Relaxed crystal structures

K4CaF6 (R-3c), relaxed in r2SCAN:
{"group": "R-3c", "cell": {"a": 10.319, "c": 12.774}, "sites": [["K", "6a", 0, 0, 0.25], ["K", "18e", 0.3589, 0, 0.25], ["Ca", "6b", 0, 0, 0], ["F", "36f", 0.0278, 0.1874, 0.3974]]}

Na2Ca3Al2F14 (I213), relaxed in r2SCAN:
{"group": "I2_13", "cell": {"a": 10.2}, "sites": [["Ca", "12b", 0.4661, 0, 0.25], ["Al", "8a", 0.2473, 0.2473, 0.2473], ["Na", "8a", 0.0843, 0.0843, 0.0843], ["F", "24c", 0.1359, 0.306, 0.1196], ["F", "24c", 0.3635, 0.3632, 0.1858], ["F", "8a", 0.4605, 0.4605, 0.4605]]}

CaPdF4 (I4/mcm), relaxed in r2SCAN:
{"group": "I4/mcm", "cell": {"a": 5.529, "c": 10.527}, "sites": [["Ca", "4a", 0, 0, 0.25], ["Pd", "4d", 0, 0.5, 0], ["F", "16l", 0.1766, 0.6766, 0.136]]}

Ca(BF4)2 (P4/nnc), relaxed in r2SCAN:
{"group": "P4/nnc", "origin": 1, "cell": {"a": 5.942, "c": 8.499}, "sites": [["Ca", "2a", 0, 0, 0], ["B", "4d", 0.5, 0, 0.25], ["F", "16k", 0.3215, 0.0713, 0.1547]]}

Sr2CaF6 (I4/mmm), relaxed in r2SCAN:
{"group": "I4/mmm", "cell": {"a": 4.006, "c": 17.105}, "sites": [["Ca", "2a", 0, 0, 0], ["Sr", "4e", 0, 0, 0.3362], ["F", "8g", 0, 0.5, 0.078], ["F", "4d", 0, 0.5, 0.25]]}

Ca(BF4)2 (I-4m2), relaxed in r2SCAN:
{"group": "I-4m2", "cell": {"a": 6.722, "c": 5.934}, "sites": [["Ca", "2a", 0, 0, 0], ["B", "2b", 0, 0, 0.5], ["B", "2c", 0, 0.5, 0.25], ["F", "8i", 0.3297, 0, 0.8862], ["F", "8i", 0.1669, 0, 0.3583]]}

Ca(BF4)2 (I41/acd), relaxed in r2SCAN:
{"group": "I4_1/acd", "origin": 2, "cell": {"a": 8.625, "c": 15.854}, "sites": [["Ca", "8a", 0, 0.25, 0.375], ["B", "16e", 0.0318, 0, 0.25], ["F", "32g", 0.1223, 0.1345, 0.2521], ["F", "32g", 0.9385, 0.0055, 0.3227]]}

Ca(BF4)2 (I-4m2), relaxed in PBE0:
{"group": "I-4m2", "cell": {"a": 6.796, "c": 5.982}, "sites": [["Ca", "2a", 0, 0, 0], ["B", "2b", 0, 0, 0.5], ["B", "2c", 0, 0.5, 0.25], ["F", "8i", 0.3316, 0, 0.8846], ["F", "8i", 0.1641, 0, 0.3591]]}

Ca(BF4)2 (Pnma), relaxed in r2SCAN:
{"group": "Pnma", "cell": {"a": 8.91, "b": 5.583, "c": 11.128}, "sites": [["Ca", "4c", 0.2473, 0.25, 0.1118], ["B", "4c", 0.1488, 0.25, 0.413], ["B", "4c", 0.0084, 0.25, 0.8398], ["F", "4c", 0.2571, 0.25, 0.3218], ["F", "4c", 1.0049, 0.25, 0.3622], ["F", "8d", 0.1663, 0.0454, 0.4841], ["F", "4c", 0.0795, 0.25, 0.9527], ["F", "4c", 0.1103, 0.25, 0.7477], ["F", "8d", 0.9151, 0.0457, 0.8336]]}

Ca(BF4)2 (P21/c), relaxed in r2SCAN:
{"group": "P2_1/n", "cell": {"a": 11.12, "b": 8.908, "c": 5.509, "beta": 96.82}, "sites": [["Ca", "4e", 0.1248, 0.2488, 0.3069], ["B", "4e", 0.4179, 0.1511, 0.2551], ["B", "4e", 0.8453, 0.0195, 0.2123], ["F", "4e", 0.3253, 0.2583, 0.2122], ["F", "4e", 0.3658, 0.0081, 0.2505], ["F", "4e", 0.4959, 0.1615, 0.0748], ["F", "4e", 0.4826, 0.1763, 0.4842], ["F", "4e", 0.9572, 0.0859, 0.2891], ["F", "4e", 0.7574, 0.1285, 0.15], ["F", "4e", 0.857, 0.9253, 0.0122], ["F", "4e", 0.8111, 0.9314, 0.4061]]}
